Relaxed structures: P4/nmm LaOF(001) on F-43m SiGe(110)

4 cells of LaOF(001) on 3 of SiGe(110), with [110] along [001]; the film is strained by +2.2% and −3.6% in the plane and +0.6% along its normal. The learned potential PET-MAD placed the film on the substrate, for up to three pairs of terminations. DFT then relaxed up to 6 Å on each side of the interface, with the rest of the substrate held and the rest of the film rigid, and the same atoms of each slab alone.

The interface (32 F, 36 Ge, 6 H, 32 La, 32 O and 36 Si atoms), relaxed in r2SCAN+rVV10:
174
Lattice="0 5.5305 0 -11.7319 0 0 0 0 60.48" pbc="T T F"
H -9.77 3.64 6.628
H -5.859 3.64 6.628
H -1.949 3.64 6.628
H -11.718 0.519 6.657
H -7.808 0.519 6.657
H -3.897 0.519 6.657
Si -11.725 1.399 7.865
Si -7.814 1.399 7.865
Si -3.903 1.399 7.865
Ge -9.769 2.748 7.88
Ge -5.858 2.748 7.88
Ge -1.948 2.748 7.88
Ge -11.725 0.002 9.8
Ge -7.814 0.002 9.8
Ge -3.903 0.002 9.8
Si -9.771 4.153 9.799
Si -5.86 4.153 9.799
Si -1.95 4.153 9.799
Si -11.729 1.384 11.753
Si -7.819 1.384 11.753
Si -3.908 1.384 11.753
Ge -9.773 2.767 11.754
Ge -5.862 2.767 11.754
Ge -1.952 2.767 11.754
Ge -7.821 0 13.708
Ge -3.911 0 13.708
Ge 0 0 13.708
Si -9.777 4.148 13.708
Si -5.866 4.148 13.708
Si -1.955 4.148 13.708
Si -7.821 1.383 15.664
Si -3.911 1.383 15.664
Si 0 1.383 15.664
Ge -9.777 2.765 15.664
Ge -5.866 2.765 15.664
Ge -1.955 2.765 15.664
Ge -7.821 0 17.619
Ge -3.911 0 17.619
Ge 0 0 17.619
Si -9.777 4.148 17.619
Si -5.866 4.148 17.619
Si -1.955 4.148 17.619
Si -7.821 1.383 19.574
Si -3.911 1.383 19.574
Si 0 1.383 19.574
Ge -9.777 2.765 19.574
Ge -5.866 2.765 19.574
Ge -1.955 2.765 19.574
Ge -7.821 0 21.53
Ge -3.911 0 21.53
Ge 0 0 21.53
Si -9.777 4.148 21.53
Si -5.866 4.148 21.53
Si -1.955 4.148 21.53
Si -7.821 1.383 23.485
Si -3.911 1.383 23.485
Si 0 1.383 23.485
Ge -9.777 2.765 23.485
Ge -5.866 2.765 23.485
Ge -1.955 2.765 23.485
Ge -11.724 0.01 25.444
Si -5.871 4.138 25.449
Si -9.767 4.161 25.428
Si -1.95 4.159 25.415
Ge -7.815 0.017 25.475
Ge -3.915 5.529 25.454
Ge -1.961 2.752 27.336
Si -11.729 1.369 27.413
Si -3.893 1.357 27.432
Ge -9.77 2.743 27.397
Ge -5.837 2.744 27.409
Si -7.811 1.369 27.477
Si -9.796 4.544 28.915
Si -5.816 4.316 29.193
Si -1.981 4.259 29.161
Ge -3.897 0.202 29.526
Ge -0.051 0.158 29.532
Ge -7.78 0.131 29.588
F -2.102 3.175 30.494
F -5.733 3.416 30.668
F -9.792 2.252 31.466
F -0.192 4.245 31.905
La -6.398 1.65 32.417
La -0.323 1.819 32.415
La -9.443 4.431 32.441
La -3.321 4.432 32.474
O -7.799 0.278 33.632
O -4.892 0.285 33.602
O -1.972 0.345 33.623
O -4.863 3.046 33.616
O -7.77 3.064 33.614
O -10.723 0.378 33.739
O -1.959 3.064 33.731
O -10.689 3.106 33.915
La -3.403 1.68 34.938
La -6.342 4.436 34.903
La -0.477 4.503 34.944
La -9.24 1.686 34.983
F -10.728 0.309 36.601
F -7.796 0.308 36.602
F -4.862 0.309 36.601
F -1.93 0.308 36.602
F -10.729 3.074 36.602
F -7.795 3.074 36.601
F -4.863 3.074 36.602
F -1.929 3.074 36.601
La -6.329 1.691 38.252
La -0.463 1.691 38.252
La -9.262 4.456 38.252
La -3.396 4.456 38.252
O -10.728 0.308 39.518
O -7.797 0.309 39.517
O -4.862 0.308 39.518
O -1.931 0.309 39.517
O -10.73 3.074 39.517
O -7.795 3.074 39.518
O -4.864 3.074 39.517
O -1.929 3.074 39.518
La -9.262 1.692 40.784
La -3.396 1.692 40.784
La -6.329 4.457 40.784
La -0.463 4.457 40.784
F -10.728 0.309 42.434
F -7.796 0.308 42.436
F -4.862 0.309 42.434
F -1.93 0.308 42.436
F -10.729 3.074 42.436
F -7.795 3.074 42.434
F -4.863 3.074 42.436
F -1.929 3.074 42.434
La -6.329 1.691 44.085
La -0.463 1.691 44.085
La -9.262 4.456 44.085
La -3.396 4.456 44.085
O -10.728 0.308 45.352
O -7.797 0.309 45.351
O -4.862 0.308 45.352
O -1.931 0.309 45.351
O -10.73 3.074 45.351
O -7.795 3.074 45.352
O -4.864 3.074 45.351
O -1.929 3.074 45.352
La -9.262 1.692 46.617
La -3.396 1.692 46.617
La -6.329 4.457 46.617
La -0.463 4.457 46.617
F -10.728 0.309 48.268
F -7.796 0.308 48.269
F -4.862 0.309 48.268
F -1.93 0.308 48.269
F -10.729 3.074 48.269
F -7.795 3.074 48.268
F -4.863 3.074 48.269
F -1.929 3.074 48.268
La -6.332 1.694 49.934
La -0.466 1.694 49.934
La -9.265 4.46 49.934
La -3.399 4.46 49.934
O -10.725 0.314 51.087
O -4.859 0.314 51.087
O -7.792 3.08 51.087
O -1.926 3.08 51.087
O -7.796 0.315 51.32
O -1.93 0.315 51.32
O -10.729 3.08 51.32
O -4.863 3.08 51.32
La -9.265 1.695 52.489
La -3.399 1.695 52.489
La -6.332 4.46 52.489
La -0.466 4.46 52.489
F -10.751 0.34 53.852
F -4.885 0.34 53.852
F -7.818 3.105 53.852
F -1.952 3.105 53.852

The strained slab of P4/nmm LaOF(001) alone (32 F, 32 La and 32 O atoms), relaxed in r2SCAN+rVV10:
96
Lattice="0 5.5305 0 -11.7319 0 0 0 0 35.84" pbc="T T F"
F -7.858 0.357 6.525
F -1.991 0.356 6.525
F -10.793 3.125 6.526
F -4.923 3.121 6.525
La -6.327 1.671 7.875
La -0.462 1.671 7.875
La -9.26 4.437 7.874
La -3.394 4.436 7.875
O -10.721 0.285 9.031
O -4.855 0.284 9.031
O -7.788 3.05 9.03
O -1.923 3.05 9.031
O -7.785 0.283 9.276
O -1.919 0.283 9.276
O -10.719 3.048 9.276
O -4.853 3.047 9.276
La -9.254 1.666 10.432
La -3.388 1.666 10.432
La -6.321 4.431 10.432
La -0.455 4.431 10.432
F -10.721 0.282 12.086
F -7.788 0.281 12.088
F -4.855 0.282 12.086
F -1.922 0.281 12.088
F -10.721 3.047 12.088
F -7.788 3.047 12.086
F -4.855 3.047 12.088
F -1.922 3.047 12.086
La -6.322 1.664 13.738
La -0.456 1.664 13.738
La -9.254 4.429 13.738
La -3.389 4.429 13.738
O -10.72 0.281 15.004
O -7.789 0.282 15.003
O -4.854 0.281 15.004
O -1.923 0.282 15.003
O -10.722 3.047 15.003
O -7.787 3.047 15.004
O -4.856 3.047 15.003
O -1.921 3.047 15.004
La -9.254 1.665 16.27
La -3.388 1.665 16.27
La -6.321 4.43 16.27
La -0.455 4.43 16.27
F -10.721 0.282 17.92
F -7.788 0.281 17.921
F -4.855 0.282 17.92
F -1.922 0.281 17.921
F -10.721 3.047 17.921
F -7.788 3.047 17.92
F -4.855 3.047 17.921
F -1.922 3.047 17.92
La -6.322 1.664 19.571
La -0.456 1.664 19.571
La -9.254 4.429 19.571
La -3.389 4.429 19.571
O -10.72 0.281 20.837
O -7.789 0.282 20.836
O -4.854 0.281 20.837
O -1.923 0.282 20.836
O -10.722 3.047 20.836
O -7.787 3.047 20.837
O -4.856 3.047 20.836
O -1.921 3.047 20.837
La -9.254 1.665 22.103
La -3.388 1.665 22.103
La -6.321 4.43 22.103
La -0.455 4.43 22.103
F -10.721 0.282 23.753
F -7.788 0.281 23.755
F -4.855 0.282 23.753
F -1.922 0.281 23.755
F -10.721 3.047 23.755
F -7.788 3.047 23.753
F -4.855 3.047 23.755
F -1.922 3.047 23.753
La -6.324 1.667 25.419
La -0.458 1.667 25.419
La -9.257 4.432 25.419
La -3.391 4.432 25.419
O -10.718 0.287 26.573
O -4.852 0.287 26.573
O -7.785 3.053 26.573
O -1.919 3.053 26.573
O -7.789 0.287 26.806
O -1.923 0.287 26.806
O -10.722 3.053 26.806
O -4.856 3.053 26.806
La -9.257 1.668 27.975
La -3.391 1.668 27.975
La -6.324 4.433 27.975
La -0.458 4.433 27.975
F -10.743 0.312 29.338
F -4.877 0.312 29.338
F -7.81 3.078 29.338
F -1.944 3.078 29.338
